Relaxed structures from a DFT study of interstitial H near the interface of amorphous SiO2 on amorphous InGaZnO4 (model 2)

They can include metastable forms and reference structures, such as a clean host or a free molecule. Learned potentials proposed many of the starting structures, and made any amorphous part.

A periodic cell (Ga20HIn20O150Si35Zn20, net moment 1 μB), relaxed in r2SCAN:
246
Lattice="11 0 0 0 11 0 0 0 26.7144" pbc="T T T"
In 8.312 5.531 0.003
In 10.921 8.964 0.117
O 3.801 9.089 0.06
Zn 9.553 1.147 0.176
O 7.33 3.641 0.502
O 6.051 1.394 0.647
Zn 5.233 10.471 0.591
Zn 10.785 3.646 0.685
O 6.69 6.726 0.667
O 6.748 9.34 0.741
O 9.74 10.521 0.996
Zn 2.704 7.71 1.217
Ga 2.304 10.74 1.305
O 9.708 7.874 1.427
H 6.146 1.519 1.637
O 9.574 2.405 1.719
O 3.923 6.34 1.671
Zn 2.359 2.661 1.77
O 1.437 9.219 1.802
O 4.015 0.028 1.912
O 9.03 5.291 2.03
O 1.021 4.159 2.096
O 1.438 1.057 2.262
In 8.37 9.276 2.252
Zn 10.65 6.562 2.419
In 7.949 3.402 2.637
In 5.705 6.65 2.569
Zn 10.43 0.809 2.659
O 3.625 3.431 2.9
O 1.455 6.89 2.913
In 2.826 5.321 3.193
O 6.545 1.981 3.288
O 7.421 7.643 3.424
Ga 4.5 10.267 3.546
O 8.866 10.856 3.529
O 6.726 5.053 3.623
Ga 1.576 8.596 3.678
O 6.317 10.175 3.745
Ga 8.444 5.983 3.812
O 3.473 8.76 3.756
In 0.106 3.661 3.92
Zn 4.762 2.415 4.045
Zn 1.829 0.881 4.433
O 0.065 1.689 4.419
O 9.121 4.054 4.386
O 4.425 6.273 4.417
O 10.031 6.688 4.423
O 3.802 0.66 4.537
Ga 7.273 0.676 4.451
O 0.848 10.033 4.631
O 1.581 4.692 5.117
Zn 6.864 8.668 5.122
Zn 9.951 10.989 5.247
Ga 5.712 5.151 5.325
Ga 3.686 7.721 5.475
O 4.555 3.643 5.621
O 1.747 7.79 5.561
O 8.562 1.343 5.657
O 5.012 9.023 5.971
O 8.354 9.55 6.049
O 6.631 6.741 6.12
O 6.135 0.97 6.218
Ga 2.762 3.644 6.187
In 0.205 6.346 6.163
O 2.32 1.825 6.319
In 9.019 3.243 6.423
O 7.024 4.229 6.395
Ga 1.054 9.477 6.492
In 4.273 0.075 6.55
O 3.948 6.671 7.037
O 10.952 10.963 6.975
O 9.521 5.307 7.134
Zn 7.808 0.422 7.326
Zn 6.112 2.715 7.266
Ga 7.711 5.796 7.325
O 2.662 9.877 7.277
Ga 0.845 1.487 7.451
O 10.856 3.027 7.457
Zn 5.543 7.742 7.501
O 10.834 8.308 7.458
Ga 9.014 8.835 7.583
O 2.793 4.119 7.947
O 8.01 2.285 8.139
O 1.044 6.091 8.214
Ga 2.953 5.966 8.393
O 8.161 7.408 8.369
O 4.4 0.611 8.608
Zn 0.004 4.494 8.725
O 8.33 10.136 8.766
Zn 3.317 2.49 8.894
O 5.382 3.056 9.014
O 1.644 1.418 9.112
O 7.172 5.232 9.068
O 5.388 8.734 9.061
Ga 0.637 7.803 9.244
In 3.509 9.705 9.194
O 2.554 7.731 9.564
Ga 8.583 2.692 9.82
O 4.169 5.761 9.823
Ga 8.688 6.159 9.823
Ga 5.639 4.636 9.932
O 0.482 9.561 10.039
Zn 9.809 10.554 10.003
O 9.936 1.488 10.173
O 9.467 4.371 10.178
O 10.299 7.056 10.248
In 7.003 8.925 10.311
In 5.269 1.331 10.441
Ga 0.666 1.968 10.545
O 1.016 3.792 10.848
O 3.674 2.621 10.867
O 7.343 2.137 11.111
Ga 3.689 7.07 11.146
O 3.468 10.58 11.081
O 7.86 7.101 11.193
O 6.079 10.607 11.328
O 8.719 9.717 11.51
Ga 2.716 3.893 11.671
O 5.902 4.719 11.765
In 1.545 10.092 11.754
Zn 10.55 4.646 11.937
O 5.291 7.85 11.885
O 0.884 1.077 12.125
O 2.974 5.662 12.246
In 9.647 7.927 12.252
O 2.69 8.245 12.293
In 7.642 0.378 12.435
Zn 6.924 3.37 12.682
In 6.678 6.394 12.785
In 4.388 9.635 12.767
O 10.76 6.277 12.866
Zn 1.456 7.006 13.164
O 0.289 9.043 13.314
O 2.584 3.39 13.444
O 6.216 1.806 13.504
O 10.336 3.424 13.63
O 8.075 4.704 13.571
O 8.157 7.561 13.845
O 2.436 10.466 13.821
O 8.973 0.659 13.885
In 0.955 2.069 13.92
O 5.608 10.441 14.206
In 3.475 5.046 14.264
O 5.282 6.191 14.43
Si 1.134 9.821 14.5
Si 9.177 4.062 14.602
Si 5.634 0.957 14.765
O 0.173 0.036 15.031
O 2.163 6.458 15.075
O 4.175 1.515 15.217
Si 9.531 10.93 15.176
Si 8.157 8.069 15.378
O 9.002 9.432 15.393
O 8.319 2.994 15.478
O 4.014 8.204 15.625
Si 5.296 7.217 15.719
O 1.662 2.44 15.765
O 9.875 4.981 15.769
O 6.587 8.144 15.808
O 1.426 8.869 15.769
Si 2.511 7.716 16.049
O 6.604 1.113 16.071
Si 3.195 2.379 16.142
O 3.906 3.954 16.168
O 9.195 0.735 16.528
Si 7.995 1.81 16.521
O 8.798 7.157 16.531
O 5.099 6.206 16.976
Si 9.425 5.796 17.098
Si 4.698 4.711 17.425
O 2.547 7.425 17.626
O 3.233 1.884 17.671
O 5.995 3.884 17.817
O 7.988 2.351 18.044
O 8.345 4.991 17.997
O 10.608 6.204 18.13
O 0.787 0.747 18.401
Si 7.442 3.776 18.542
O 3.716 4.741 18.682
Si 2.073 1.717 18.776
O 1.461 3.147 19.217
Si 2.636 7.834 19.185
O 9.882 9.764 19.261
O 3.04 9.381 19.413
Si 10.898 0.018 19.555
Si 10.894 6.512 19.702
O 1.216 7.428 19.825
O 2.921 1.006 19.972
O 3.754 6.982 19.974
O 7.34 3.788 20.15
Si 3.826 5.388 20.168
O 10.019 1.103 20.402
O 0.09 5.072 20.448
O 9.75 7.409 20.439
Si 2.593 10.512 20.492
Si 1.262 3.957 20.603
Si 9.352 8.968 20.616
O 0.999 10.407 20.587
O 5.207 5.078 20.877
O 2.61 4.761 21.01
O 7.763 9.048 20.976
Si 6.553 4.41 21.421
O 1.033 2.809 21.716
Si 9.523 0.553 21.855
O 9.901 9.928 21.87
O 7.904 0.531 21.991
O 3.202 10.319 21.954
O 7.424 5.554 22.125
O 5.722 9.992 22.225
Si 7.317 10.013 22.23
O 6.156 3.269 22.493
Si 4.433 10.642 22.923
O 10.197 1.465 23.007
O 4.693 1.21 23.152
Si 0.593 2.291 23.166
O 9.618 4.878 23.364
O 8.928 7.326 23.383
Si 8.293 5.826 23.457
Si 5.304 2.598 23.665
O 7.832 9.618 23.725
O 1.589 1.311 24.013
O 0.638 3.585 24.127
O 4.031 3.502 24.168
O 0.815 6.164 24.239
Si 10.797 4.911 24.445
Si 8.913 8.595 24.389
O 4.125 9.983 24.358
O 3.135 7.503 24.65
O 7.511 5.495 24.81
O 10.301 9.205 24.875
O 6.261 2.371 24.98
Si 1.98 6.554 25.288
O 5.65 8.091 25.285
Si 4.12 8.641 25.252
Si 1.441 1.401 25.635
Si 3.483 3.775 25.666
O 2.666 5.144 25.786
O 8.229 8.002 25.773
O 10.246 4.898 25.996
O 0.024 2.024 26.123
O 2.552 2.516 26.249
O 1.719 10.962 26.29
Si 6.764 8.048 26.446
Si 6.121 2.843 26.525
O 1.336 7.319 26.55
O 4.756 3.71 26.67

A periodic cell (Ga20HIn20O150Si35Zn20, charge -1), relaxed in r2SCAN:
246
Lattice="11 0 0 0 11 0 0 0 26.7144" pbc="T T T"
In 8.421 5.895 0.147
In 0.008 9.026 0.075
Zn 9.052 1.15 0.245
O 7.027 1.493 0.153
O 3.502 9.014 0.174
O 7.243 4.012 0.532
Zn 10.713 3.548 0.644
O 6.681 7.005 0.762
O 6.825 9.595 0.94
O 9.771 10.533 1.01
Ga 2.578 10.499 1.123
O 9.701 7.755 1.24
Zn 2.636 7.521 1.266
Zn 6.07 0.364 1.366
Zn 2.261 2.505 1.691
O 3.919 6.16 1.71
O 4.253 0.035 1.812
O 9.546 2.414 1.793
H 4.397 3.6 1.838
O 1.425 9.174 1.812
O 1.076 4.027 2.065
O 9.062 5.319 2.125
O 1.645 0.817 2.197
In 8.495 9.193 2.276
Zn 10.643 6.576 2.433
Zn 10.556 0.71 2.471
O 3.822 3.339 2.583
In 7.876 3.432 2.568
In 5.676 6.694 2.605
O 1.448 6.842 2.933
O 6.571 1.853 3.17
In 2.792 5.247 3.255
O 7.448 7.628 3.47
Ga 4.515 10.23 3.481
O 8.912 10.792 3.545
O 6.681 5.035 3.618
Ga 1.587 8.586 3.653
O 3.491 8.732 3.708
In 10.998 3.608 3.833
O 6.323 10.169 3.766
Ga 8.431 5.959 3.878
Zn 4.853 2.293 4.034
O 0.116 1.617 4.244
Zn 1.865 0.794 4.324
Ga 7.345 0.628 4.425
O 9.051 4.055 4.415
O 4.396 6.271 4.429
O 10.013 6.738 4.446
O 3.824 0.63 4.484
O 0.871 10.005 4.638
O 1.584 4.587 5.014
Zn 6.853 8.654 5.133
Zn 10.047 0.082 5.172
Ga 5.679 5.122 5.318
O 4.456 3.638 5.386
Ga 3.676 7.712 5.489
O 8.585 1.346 5.638
O 1.756 7.772 5.554
O 4.993 9.013 5.975
Ga 2.736 3.567 6.137
O 6.619 6.716 6.118
O 8.264 9.572 6.12
O 6.124 0.989 6.206
In 0.193 6.33 6.153
O 2.325 1.749 6.297
In 8.993 3.243 6.434
O 6.932 4.196 6.439
In 4.258 0.073 6.53
Ga 1.046 9.46 6.49
O 10.936 10.954 6.956
O 3.955 6.664 7.056
O 9.478 5.285 7.167
Zn 7.824 0.365 7.283
O 2.651 9.868 7.278
Ga 0.848 1.464 7.445
Zn 6.155 2.636 7.356
O 10.875 3.02 7.406
Ga 7.66 5.772 7.351
Zn 5.544 7.747 7.506
O 10.829 8.293 7.466
Ga 9.008 8.821 7.597
O 2.852 4.083 7.879
O 8.034 2.247 8.148
O 1.047 6.064 8.216
Ga 2.949 5.92 8.379
O 8.141 7.396 8.38
O 4.395 0.608 8.603
Zn 10.935 4.498 8.681
O 8.344 10.121 8.8
Zn 3.321 2.477 8.886
O 1.633 1.425 9.112
O 5.391 3.027 9.068
O 7.142 5.231 9.105
O 5.385 8.729 9.078
In 3.504 9.701 9.19
Ga 0.64 7.795 9.253
O 2.553 7.731 9.578
Ga 8.574 2.688 9.838
Ga 8.674 6.166 9.833
O 4.115 5.713 9.85
Ga 5.614 4.622 9.965
Zn 9.828 10.561 10.009
O 0.494 9.561 10.051
O 9.938 1.497 10.19
O 9.456 4.376 10.179
O 10.294 7.058 10.256
In 7.02 8.947 10.304
In 5.213 1.298 10.484
Ga 0.668 1.995 10.547
O 3.634 2.624 10.872
O 1.012 3.81 10.876
O 7.34 2.151 11.136
Ga 3.664 7.083 11.144
O 3.488 10.604 11.083
O 7.857 7.12 11.207
O 6.09 10.6 11.372
O 8.737 9.741 11.535
Ga 2.716 3.926 11.678
O 5.862 4.729 11.803
In 1.555 10.119 11.761
Zn 10.552 4.685 11.928
O 5.27 7.843 11.896
O 0.881 1.098 12.128
O 2.942 5.699 12.266
In 9.644 7.948 12.259
O 2.686 8.281 12.306
In 7.669 0.411 12.431
Zn 6.902 3.38 12.7
In 6.667 6.414 12.793
In 4.402 9.644 12.773
O 10.754 6.303 12.886
Zn 1.442 7.055 13.187
O 0.287 9.067 13.341
O 6.192 1.809 13.516
O 2.603 3.42 13.458
O 10.33 3.466 13.641
O 8.06 4.735 13.565
O 2.425 10.512 13.828
O 8.977 0.743 13.895
In 0.955 2.111 13.907
O 8.146 7.593 13.86
In 3.466 5.096 14.271
O 5.56 10.455 14.264
O 5.28 6.228 14.457
Si 1.128 9.866 14.512
Si 9.164 4.102 14.6
Si 5.609 0.978 14.788
O 0.161 0.076 15.046
O 2.162 6.51 15.109
Si 9.521 10.998 15.183
O 4.162 1.559 15.26
Si 8.159 8.121 15.384
O 8.952 9.514 15.378
O 8.289 3.044 15.475
Si 5.297 7.247 15.748
O 4.023 8.243 15.661
O 1.634 2.483 15.763
O 9.851 5.023 15.775
O 1.434 8.93 15.791
O 6.601 8.155 15.856
O 6.592 1.152 16.089
Si 2.513 7.773 16.076
Si 3.164 2.434 16.153
O 3.874 4.007 16.185
O 9.185 0.802 16.54
Si 7.976 1.867 16.528
O 8.875 7.253 16.529
O 5.096 6.238 17.005
Si 9.396 5.847 17.095
Si 4.644 4.759 17.457
O 3.176 1.974 17.693
O 2.535 7.51 17.661
O 5.907 3.902 17.902
O 8.227 5.087 17.921
O 7.964 2.438 18.043
O 10.553 6.172 18.184
O 0.752 0.797 18.421
Si 7.396 3.854 18.542
O 3.627 4.843 18.685
Si 2.021 1.789 18.798
Si 2.564 7.926 19.22
O 1.393 3.201 19.279
O 9.868 9.788 19.269
O 2.985 9.465 19.473
Si 10.856 0.067 19.574
Si 10.846 6.558 19.736
O 1.116 7.549 19.808
O 2.89 1.097 19.983
O 3.632 7.055 20.048
O 7.38 3.915 20.154
Si 3.79 5.463 20.181
O 9.925 1.153 20.359
O 0.121 5.16 20.532
O 9.674 7.438 20.452
Si 2.558 10.62 20.54
Si 9.284 9.005 20.616
O 0.96 10.524 20.644
Si 1.253 4.001 20.68
O 5.252 5.259 20.764
O 7.691 9.07 20.976
O 2.649 4.745 21.062
Si 6.494 4.467 21.397
Si 9.385 0.61 21.799
O 0.975 2.871 21.802
O 9.818 9.999 21.841
O 7.76 0.562 21.88
O 3.202 10.5 21.985
O 5.874 3.234 22.237
Si 7.237 10.037 22.234
O 7.323 5.479 22.31
O 5.648 9.877 22.347
O 10.024 1.531 22.955
Si 4.396 10.615 23.046
Si 0.449 2.277 23.202
O 4.889 1.106 23.407
O 9.618 5.034 23.428
O 8.779 7.446 23.386
Si 5.327 2.635 23.615
Si 8.252 5.913 23.564
O 7.862 9.791 23.715
O 1.38 1.229 24.033
O 3.975 3.379 24.175
O 0.453 3.497 24.242
O 0.957 6.013 24.273
Si 8.863 8.709 24.405
O 3.844 9.928 24.386
Si 10.778 4.921 24.524
O 6.486 2.851 24.739
O 3.248 7.356 24.804
O 10.319 9.179 24.844
O 7.573 5.68 24.979
Si 2.073 6.392 25.384
Si 3.997 8.681 25.397
O 5.59 8.417 25.467
Si 1.231 1.272 25.666
Si 3.483 3.543 25.703
O 8.141 8.267 25.811
O 2.768 4.972 25.9
O 10.243 4.941 26.073
O 10.823 1.846 26.221
O 2.418 2.371 26.239
O 1.575 10.823 26.275
Si 6.421 2.942 26.362
O 1.31 7.159 26.579
Si 6.726 8.368 26.589
O 4.797 3.234 26.662

A periodic cell (Ga20HIn20O150Si35Zn20, net moment 1 μB), relaxed in HSE06:
246
Lattice="11 0 0 0 11 0 0 0 26.7144" pbc="T T T"
O 6.408 1.386 0.145
In 8.398 5.763 0.138
In 0.038 8.88 0.12
O 3.527 9.002 0.145
O 7.33 3.806 0.547
Zn 10.695 3.397 0.585
O 6.72 6.916 0.784
O 9.816 10.401 0.914
O 6.825 9.514 0.962
Ga 2.585 10.487 1.124
Zn 2.696 7.523 1.244
O 9.723 7.676 1.271
Zn 6.047 0.206 1.683
Zn 2.352 2.552 1.703
O 3.953 6.186 1.722
O 1.458 9.147 1.808
O 1.052 4.085 1.996
O 4.171 10.938 1.966
O 1.541 0.856 2.113
O 9.754 2.506 2.073
O 9.027 5.276 2.119
Zn 10.474 0.694 2.187
In 8.536 9.145 2.246
Zn 10.694 6.433 2.385
In 7.934 3.373 2.618
In 5.713 6.588 2.611
O 3.576 3.288 2.919
O 1.475 6.79 2.913
O 6.592 1.86 3.225
In 2.815 5.181 3.203
O 7.457 7.601 3.466
O 8.948 10.784 3.48
O 6.747 5.005 3.646
Ga 1.58 8.516 3.646
Ga 4.474 10.151 3.649
In 0.012 3.486 3.698
O 3.473 8.642 3.722
O 6.319 10.216 3.682
Ga 8.48 5.931 3.868
Zn 4.793 2.339 4.027
Zn 1.885 0.73 4.109
O 9.148 4.055 4.431
O 4.431 6.207 4.432
O 10.055 6.709 4.422
Ga 7.363 0.61 4.452
O 3.782 0.601 4.553
O 0.338 1.714 4.569
O 0.897 9.961 4.598
Zn 10.154 0.175 5.08
O 1.562 4.607 5.069
Zn 6.868 8.626 5.106
Ga 5.732 5.104 5.333
Ga 3.687 7.671 5.457
O 8.623 1.331 5.612
O 4.573 3.616 5.577
O 1.751 7.742 5.552
O 4.998 9.025 5.863
In 0.253 6.276 6.098
O 6.63 6.696 6.128
O 8.228 9.567 6.113
O 6.143 0.958 6.207
Ga 2.779 3.637 6.168
In 9.065 3.22 6.415
O 7.056 4.2 6.404
Ga 1.079 9.47 6.468
In 4.211 0.185 6.582
O 2.545 1.829 6.565
O 0.008 10.977 6.909
O 9.551 5.284 7.103
O 3.951 6.728 7.06
Zn 7.839 0.365 7.273
Zn 6.169 2.682 7.281
Ga 7.732 5.767 7.321
O 2.69 9.855 7.278
Ga 0.908 1.479 7.426
O 10.886 3.002 7.453
Zn 5.558 7.785 7.454
O 10.845 8.339 7.451
Ga 9.026 8.828 7.564
O 2.827 4.185 7.913
O 8.054 2.247 8.124
O 1.035 6.112 8.178
O 8.204 7.373 8.322
Ga 2.948 6.003 8.393
O 4.43 0.586 8.642
Zn 10.955 4.528 8.654
O 8.361 10.105 8.783
Zn 3.284 2.517 8.856
O 5.39 3.067 9.001
O 5.425 8.742 9.043
O 1.62 1.433 9.14
O 7.168 5.242 9.065
Ga 0.618 7.821 9.225
In 3.544 9.686 9.189
O 2.535 7.742 9.568
Ga 8.585 2.698 9.812
O 4.157 5.785 9.835
Ga 8.671 6.188 9.817
Ga 5.623 4.654 9.918
Zn 9.808 10.573 10.022
O 9.466 4.389 10.143
O 0.461 9.558 10.074
O 9.92 1.504 10.231
O 10.286 7.072 10.237
In 7.008 8.987 10.306
In 5.262 1.368 10.427
Ga 0.655 1.987 10.563
O 3.692 2.666 10.845
O 1.021 3.791 10.909
O 7.331 2.171 11.101
O 3.461 10.547 11.074
Ga 3.666 7.077 11.168
O 7.839 7.153 11.171
O 6.079 10.656 11.315
O 8.695 9.75 11.532
Ga 2.724 3.897 11.697
O 5.918 4.762 11.746
In 1.544 10.108 11.753
Zn 10.554 4.682 11.925
O 5.262 7.878 11.898
O 0.904 1.097 12.142
In 9.629 7.96 12.235
O 2.971 5.669 12.267
O 2.673 8.255 12.306
In 7.625 0.425 12.431
Zn 6.91 3.405 12.681
O 10.741 6.322 12.842
In 6.661 6.437 12.768
In 4.364 9.65 12.775
Zn 1.426 7.051 13.201
O 0.275 9.068 13.312
O 6.194 1.84 13.503
O 2.614 3.413 13.472
O 10.338 3.462 13.637
O 8.075 4.732 13.562
O 8.137 7.595 13.828
O 2.417 10.484 13.813
O 8.942 0.712 13.882
In 0.957 2.116 13.914
O 5.565 10.488 14.201
In 3.454 5.091 14.286
O 5.27 6.218 14.425
Si 1.109 9.858 14.492
Si 9.173 4.098 14.597
Si 5.614 0.998 14.767
O 0.142 0.068 15.017
O 2.162 6.506 15.103
O 4.169 1.562 15.249
Si 9.503 10.983 15.169
Si 8.15 8.11 15.358
O 8.955 9.492 15.363
O 8.312 3.039 15.476
O 4.018 8.238 15.616
Si 5.29 7.241 15.714
O 1.65 2.463 15.759
O 9.868 5.022 15.758
O 6.589 8.152 15.809
O 1.421 8.915 15.761
O 6.595 1.158 16.064
Si 2.514 7.779 16.059
Si 3.176 2.426 16.156
O 3.876 4.003 16.187
O 9.172 0.785 16.525
Si 7.977 1.864 16.523
O 8.846 7.227 16.498
O 5.087 6.238 16.968
Si 9.409 5.845 17.076
Si 4.66 4.762 17.448
O 2.557 7.542 17.642
O 3.196 1.964 17.693
O 5.936 3.924 17.877
O 8.27 5.068 17.916
O 7.958 2.43 18.039
O 10.566 6.204 18.15
O 0.773 0.818 18.426
Si 7.414 3.858 18.536
O 3.67 4.853 18.692
Si 2.049 1.795 18.806
Si 2.586 7.944 19.204
O 9.891 9.813 19.25
O 1.435 3.213 19.275
O 3.005 9.478 19.472
Si 10.88 0.082 19.569
Si 10.865 6.576 19.702
O 1.137 7.559 19.779
O 2.908 1.097 19.993
O 3.655 7.075 20.025
O 7.386 3.955 20.145
Si 3.815 5.489 20.18
O 9.957 1.153 20.378
O 9.695 7.455 20.422
O 0.139 5.178 20.491
Si 2.57 10.62 20.543
Si 9.307 9.018 20.579
O 0.974 10.524 20.635
Si 1.276 4.031 20.66
O 5.263 5.294 20.794
O 7.712 9.101 20.908
O 2.662 4.782 21.052
Si 6.529 4.525 21.399
Si 9.448 0.591 21.816
O 0.99 2.916 21.791
O 9.836 9.972 21.838
O 7.829 0.566 21.928
O 3.176 10.49 22.006
O 5.648 9.976 22.208
Si 7.241 10.048 22.164
O 5.953 3.297 22.271
O 7.359 5.566 22.291
O 10.135 1.474 22.978
Si 4.421 10.657 22.998
Si 0.528 2.291 23.192
O 4.865 1.167 23.338
O 9.587 4.944 23.442
O 8.942 7.402 23.498
Si 5.328 2.675 23.6
Si 8.281 5.902 23.578
O 7.758 9.669 23.655
O 1.524 1.285 23.997
O 3.991 3.448 24.145
O 0.498 3.501 24.245
O 0.855 6.068 24.257
Si 8.81 8.718 24.427
O 4.007 9.953 24.374
Si 10.76 4.891 24.526
O 3.168 7.454 24.705
O 6.452 2.821 24.775
O 7.562 5.656 24.972
O 10.151 9.46 24.956
Si 2.028 6.466 25.295
Si 4.018 8.689 25.367
O 5.576 8.278 25.501
Si 1.413 1.301 25.631
Si 3.482 3.674 25.659
O 2.726 5.074 25.804
O 8.126 8.224 25.824
Zn 9.462 0.373 25.932
O 10.235 4.878 26.077
O 10.96 1.744 26.19
O 2.495 2.46 26.228
O 1.773 10.857 26.21
H 7.106 0.951 26.31
Si 6.272 2.994 26.374
O 1.315 7.195 26.544
O 4.766 3.528 26.648
Si 6.718 8.283 26.614

A periodic cell (Ga20HIn20O150Si35Zn20, charge -1), relaxed in HSE06:
246
Lattice="11 0 0 0 11 0 0 0 26.7144" pbc="T T T"
In 8.302 5.548 0.067
In 10.929 8.939 0.117
O 3.593 9.035 0.123
O 6.195 1.467 0.411
Zn 10.75 3.473 0.635
O 7.319 3.741 0.565
O 6.692 6.74 0.725
O 9.717 10.534 0.832
Zn 5.589 10.824 0.793
O 6.705 9.303 0.885
Zn 2.66 7.579 1.22
Ga 2.471 10.547 1.168
O 9.71 7.886 1.435
Zn 2.385 2.596 1.717
O 3.921 6.264 1.739
O 1.419 9.177 1.803
O 4.09 10.945 1.927
O 1.081 4.129 2.026
O 9.776 2.564 2.1
O 9.032 5.33 2.087
Zn 10.44 0.734 2.169
O 1.497 0.921 2.16
In 8.399 9.272 2.261
Zn 10.646 6.563 2.43
In 7.924 3.387 2.622
In 5.702 6.62 2.604
O 1.457 6.85 2.939
O 3.538 3.331 3.002
In 2.796 5.242 3.219
O 7.415 7.638 3.449
O 6.642 2.074 3.525
O 8.981 10.869 3.465
Ga 4.555 10.243 3.579
In 0.019 3.515 3.714
O 6.742 5.062 3.656
Ga 1.61 8.577 3.655
Ga 8.462 5.971 3.84
O 3.502 8.743 3.757
O 6.379 10.205 3.762
Zn 4.819 2.411 4.058
Zn 1.911 0.797 4.156
Ga 7.386 0.661 4.439
O 9.164 4.101 4.439
O 4.424 6.254 4.443
O 3.822 0.64 4.545
O 10.016 6.752 4.454
O 0.915 10.015 4.61
O 0.376 1.787 4.672
Zn 10.183 0.212 5.086
O 1.556 4.661 5.107
Zn 6.856 8.666 5.122
Ga 5.737 5.144 5.339
Ga 3.697 7.721 5.471
O 4.574 3.676 5.637
O 1.755 7.785 5.56
O 8.646 1.317 5.657
O 5.007 9.039 5.954
In 0.254 6.302 6.091
O 8.254 9.562 6.118
Ga 2.778 3.671 6.187
O 6.631 6.718 6.155
O 6.151 0.963 6.29
In 9.061 3.232 6.403
O 7.069 4.224 6.415
Ga 1.085 9.491 6.475
In 4.24 0.163 6.576
O 2.566 1.854 6.583
O 0.014 10.986 6.931
O 9.561 5.306 7.131
O 3.936 6.74 7.071
Zn 7.841 0.373 7.281
Zn 6.165 2.704 7.276
Ga 7.74 5.78 7.331
O 2.689 9.875 7.294
Ga 0.912 1.501 7.411
O 10.869 3.007 7.474
Zn 5.552 7.78 7.485
O 10.854 8.351 7.465
Ga 9.037 8.832 7.565
O 2.8 4.187 7.948
O 8.059 2.271 8.139
O 1.036 6.133 8.191
Ga 2.946 6.004 8.402
O 8.21 7.39 8.351
Zn 10.947 4.549 8.633
O 4.421 0.586 8.659
Zn 3.286 2.497 8.844
O 8.369 10.112 8.793
O 5.394 3.074 9.01
O 1.61 1.434 9.14
O 7.171 5.256 9.081
O 5.418 8.719 9.089
Ga 0.623 7.823 9.229
In 3.547 9.69 9.194
O 2.54 7.748 9.59
Ga 8.594 2.711 9.814
O 4.158 5.784 9.846
Ga 8.68 6.193 9.828
Ga 5.627 4.658 9.922
Zn 9.826 10.582 10.013
O 0.468 9.56 10.08
O 9.471 4.399 10.162
O 9.913 1.508 10.268
O 10.296 7.077 10.259
In 7.041 8.996 10.286
In 5.277 1.37 10.419
Ga 0.657 1.986 10.565
O 3.692 2.649 10.85
O 1.023 3.781 10.94
O 7.339 2.178 11.11
O 3.464 10.536 11.089
Ga 3.664 7.077 11.171
O 7.844 7.158 11.185
O 6.094 10.655 11.313
O 8.714 9.751 11.533
Ga 2.733 3.886 11.697
O 5.916 4.758 11.759
In 1.548 10.101 11.759
Zn 10.553 4.678 11.931
O 5.252 7.86 11.928
O 0.907 1.087 12.145
In 9.635 7.957 12.242
O 2.967 5.661 12.271
O 2.667 8.247 12.322
In 7.649 0.429 12.411
Zn 6.906 3.398 12.688
In 6.662 6.435 12.769
In 4.372 9.639 12.772
O 10.735 6.311 12.866
Zn 1.428 7.03 13.196
O 0.272 9.064 13.317
O 6.204 1.822 13.508
O 2.632 3.399 13.477
O 10.34 3.441 13.647
O 8.073 4.712 13.584
O 8.141 7.578 13.842
O 2.416 10.479 13.824
O 8.927 0.662 13.905
In 0.971 2.106 13.911
O 5.556 10.467 14.21
In 3.467 5.082 14.28
O 5.279 6.204 14.437
Si 1.112 9.845 14.496
Si 9.174 4.07 14.608
Si 5.617 0.976 14.764
O 0.145 0.05 15.032
O 2.166 6.484 15.106
O 4.175 1.548 15.249
Si 9.509 10.943 15.185
Si 8.152 8.079 15.375
O 8.988 9.443 15.399
O 8.319 3.002 15.483
O 4.018 8.221 15.626
Si 5.293 7.23 15.722
O 1.655 2.448 15.761
O 9.868 4.986 15.778
O 6.587 8.15 15.816
O 1.421 8.894 15.76
O 6.594 1.124 16.065
Si 2.513 7.757 16.059
Si 3.182 2.411 16.155
O 3.884 3.987 16.18
O 9.171 0.744 16.539
Si 7.978 1.823 16.522
O 8.807 7.17 16.518
O 5.097 6.224 16.976
Si 9.406 5.804 17.097
Si 4.668 4.744 17.44
O 2.549 7.517 17.641
O 3.205 1.946 17.691
O 5.945 3.903 17.858
O 7.948 2.378 18.039
O 8.295 5.011 17.961
O 10.574 6.189 18.15
O 0.788 0.795 18.427
Si 7.41 3.802 18.544
O 3.667 4.828 18.675
Si 2.063 1.769 18.81
Si 2.595 7.918 19.203
O 9.909 9.786 19.244
O 1.45 3.188 19.276
O 3.01 9.453 19.465
Si 10.891 0.058 19.569
Si 10.871 6.551 19.707
O 1.156 7.517 19.793
O 2.926 1.066 19.992
O 3.685 7.055 20.004
O 7.351 3.845 20.149
Si 3.82 5.467 20.162
O 9.967 1.125 20.377
O 9.705 7.436 20.416
O 0.132 5.144 20.485
Si 2.583 10.59 20.546
Si 9.319 9.001 20.58
O 0.988 10.5 20.632
Si 1.284 4.011 20.659
O 5.263 5.237 20.762
O 7.724 9.098 20.899
O 2.657 4.788 21.037
Si 6.511 4.459 21.395
Si 9.482 0.568 21.831
O 1.035 2.898 21.793
O 9.862 9.945 21.834
O 7.868 0.543 21.96
O 3.185 10.435 22.008
O 7.375 5.528 22.206
O 5.673 10.014 22.2
Si 7.268 10.029 22.181
O 5.932 3.288 22.325
O 10.194 1.46 22.959
Si 4.432 10.662 22.994
Si 0.564 2.29 23.202
O 4.777 1.191 23.319
O 9.563 4.865 23.42
O 8.928 7.323 23.428
Si 8.263 5.838 23.519
O 7.774 9.575 23.646
Si 5.278 2.68 23.657
O 1.549 1.308 24.04
O 0.526 3.519 24.233
O 3.938 3.484 24.156
O 0.778 6.101 24.253
Si 8.84 8.617 24.399
O 4.081 9.94 24.379
Si 10.734 4.879 24.508
O 3.074 7.491 24.675
O 6.349 2.769 24.854
O 7.502 5.594 24.886
O 10.212 9.264 24.899
H 8.251 1.047 25.043
Si 1.942 6.51 25.297
Si 4.014 8.649 25.338
O 5.542 8.107 25.426
Si 1.422 1.361 25.673
Si 3.474 3.755 25.681
O 2.646 5.122 25.801
O 8.136 8.102 25.789
Zn 9.307 0.634 26.035
O 10.208 4.869 26.058
O 1.774 10.903 26.227
O 10.997 1.829 26.261
O 2.522 2.504 26.27
Si 6.178 2.891 26.477
Si 6.704 8.073 26.524
O 1.26 7.251 26.554
O 4.752 3.707 26.656
